Relaxed surfaces of Ba2Bi2O5 (P21/c)

Miller indices refer to the conventional cell with roughly a = 7.4 Å, b = 7.6 Å, c = 6.1 Å, beta = 100.1°. A slab's termination, or an adsorbate's site, needn't be the most stable one. Unless it was free, the lattice is the bulk crystal's, which may come from another functional.

A (100) slab (8 Ba, 8 Bi and 20 O atoms), relaxed in r2SCAN:
36
Lattice="6.1689 0 0 0 7.5476 0 0 0 30.3879" pbc="T T F"
O 3.365 3.275 8.322
Bi 1.337 2.953 8.729
Bi 4.192 1.157 8.914
O 2.302 1.463 9.977
O 1.28 4.447 10.143
O 5.505 2.087 10.24
O 4.371 6.991 10.224
Ba 4.057 4.48 10.501
Ba 0.846 6.947 10.714
Ba 3.95 0.594 12.548
Ba 0.833 3.209 12.459
O 3.609 3.153 12.813
O 2.382 5.856 12.949
O 0.602 0.689 12.985
O 5.513 5.547 12.955
Bi 3.563 4.672 14.206
Bi 0.502 6.648 14.31
O 4.829 0.009 15.223
O 1.735 3.783 15.165
Bi 6.061 2.874 16.077
Bi 3 0.898 16.182
O 1.05 1.773 17.433
O 4.181 2.082 17.439
O 5.961 4.463 17.403
O 2.954 6.927 17.575
Ba 2.613 4.368 17.84
Ba 5.73 6.983 17.928
Ba 5.717 3.173 19.674
Ba 2.506 0.706 19.887
O 1.058 5.861 20.148
O 5.284 0.674 20.245
O 2.192 3.217 20.163
O 4.261 5.237 20.411
Bi 2.371 4.93 21.474
Bi 5.226 6.727 21.659
O 3.198 7.049 22.066

A (100) slab (8 Ba, 8 Bi and 20 O atoms), relaxed in r2SCAN:
36
Lattice="6.1689 0 0 0 7.5476 0 0 0 28.4359" pbc="T T F"
Ba 3.973 0.432 8.036
Ba 0.889 3.342 8.036
O 0.525 0.786 8.228
O 3.609 2.987 8.228
O 5.509 5.513 8.431
O 2.425 5.809 8.431
Bi 3.665 4.568 9.569
Bi 0.581 6.753 9.569
O 4.787 0.036 10.529
O 1.702 3.737 10.529
Bi 2.975 0.923 11.54
Bi 6.059 2.851 11.54
O 1.078 1.738 12.857
O 4.163 2.036 12.857
O 6.002 4.426 12.87
O 2.918 6.895 12.87
Ba 2.623 4.358 13.231
Ba 5.707 6.964 13.231
Ba 2.595 0.584 15.205
Ba 5.68 3.19 15.205
O 5.385 0.652 15.565
O 2.3 3.121 15.565
O 4.14 5.511 15.579
O 1.055 5.81 15.579
Bi 2.243 4.697 16.896
Bi 5.328 6.624 16.896
O 0.431 3.81 17.907
O 3.516 7.511 17.907
Bi 1.553 0.795 18.867
Bi 4.637 2.979 18.867
O 5.878 1.739 20.005
O 2.793 2.035 20.005
O 4.693 4.56 20.208
O 1.609 6.761 20.208
Ba 1.245 4.206 20.4
Ba 4.33 7.116 20.4
